Relaxed structures from a DFT study of an adlayer of Cp on Pt(111)

They can include metastable forms and reference structures, such as a clean host or a free molecule. Learned potentials proposed many of the starting structures, and made any amorphous part.

A slab (Pt100), relaxed in rev-vdW-DF2 with the first 50 atoms held:
100
Lattice="13.9799 0 0 -6.99 12.107 0 0 0 25" pbc="T T F"
Pt 0 0 6
Pt 2.796 0 6
Pt 5.592 0 6
Pt 8.388 0 6
Pt 11.184 0 6
Pt -1.398 2.421 6
Pt 1.398 2.421 6
Pt 4.194 2.421 6
Pt 6.99 2.421 6
Pt 9.786 2.421 6
Pt -2.796 4.843 6
Pt 0 4.843 6
Pt 2.796 4.843 6
Pt 5.592 4.843 6
Pt 8.388 4.843 6
Pt -4.194 7.264 6
Pt -1.398 7.264 6
Pt 1.398 7.264 6
Pt 4.194 7.264 6
Pt 6.99 7.264 6
Pt -5.592 9.686 6
Pt -2.796 9.686 6
Pt 0 9.686 6
Pt 2.796 9.686 6
Pt 5.592 9.686 6
Pt 0 1.614 8.283
Pt 2.796 1.614 8.283
Pt 5.592 1.614 8.283
Pt 8.388 1.614 8.283
Pt 11.184 1.614 8.283
Pt -1.398 4.036 8.283
Pt 1.398 4.036 8.283
Pt 4.194 4.036 8.283
Pt 6.99 4.036 8.283
Pt 9.786 4.036 8.283
Pt -2.796 6.457 8.283
Pt 0 6.457 8.283
Pt 2.796 6.457 8.283
Pt 5.592 6.457 8.283
Pt 8.388 6.457 8.283
Pt -4.194 8.878 8.283
Pt -1.398 8.878 8.283
Pt 1.398 8.878 8.283
Pt 4.194 8.878 8.283
Pt 6.99 8.878 8.283
Pt -5.592 11.3 8.283
Pt -2.796 11.3 8.283
Pt 0 11.3 8.283
Pt 2.796 11.3 8.283
Pt 5.592 11.3 8.283
Pt 1.402 0.806 10.543
Pt 4.198 0.806 10.543
Pt 6.994 0.806 10.543
Pt 9.79 0.806 10.543
Pt 12.586 0.806 10.543
Pt 0.004 3.227 10.543
Pt 2.8 3.227 10.543
Pt 5.596 3.227 10.543
Pt 8.392 3.227 10.543
Pt 11.188 3.227 10.543
Pt -1.394 5.649 10.543
Pt 1.402 5.649 10.543
Pt 4.198 5.648 10.543
Pt 6.994 5.648 10.543
Pt 9.79 5.648 10.543
Pt -2.792 8.07 10.543
Pt 0.004 8.07 10.543
Pt 2.8 8.07 10.542
Pt 5.596 8.07 10.542
Pt 8.392 8.07 10.542
Pt -4.19 10.491 10.542
Pt -1.394 10.491 10.543
Pt 1.402 10.491 10.543
Pt 4.198 10.491 10.543
Pt 6.994 10.491 10.542
Pt 0.005 0 12.834
Pt 2.801 0 12.834
Pt 5.597 0 12.834
Pt 8.393 0 12.834
Pt 11.189 0 12.834
Pt -1.393 2.421 12.834
Pt 1.403 2.421 12.834
Pt 4.199 2.421 12.834
Pt 6.995 2.421 12.834
Pt 9.791 2.421 12.834
Pt -2.791 4.843 12.834
Pt 0.005 4.843 12.834
Pt 2.8 4.842 12.834
Pt 5.597 4.842 12.834
Pt 8.393 4.842 12.834
Pt -4.189 7.264 12.834
Pt -1.393 7.264 12.834
Pt 1.403 7.264 12.834
Pt 4.199 7.264 12.834
Pt 6.995 7.263 12.834
Pt -5.587 9.685 12.833
Pt -2.791 9.685 12.834
Pt 0.005 9.685 12.834
Pt 2.8 9.685 12.834
Pt 5.597 9.686 12.833
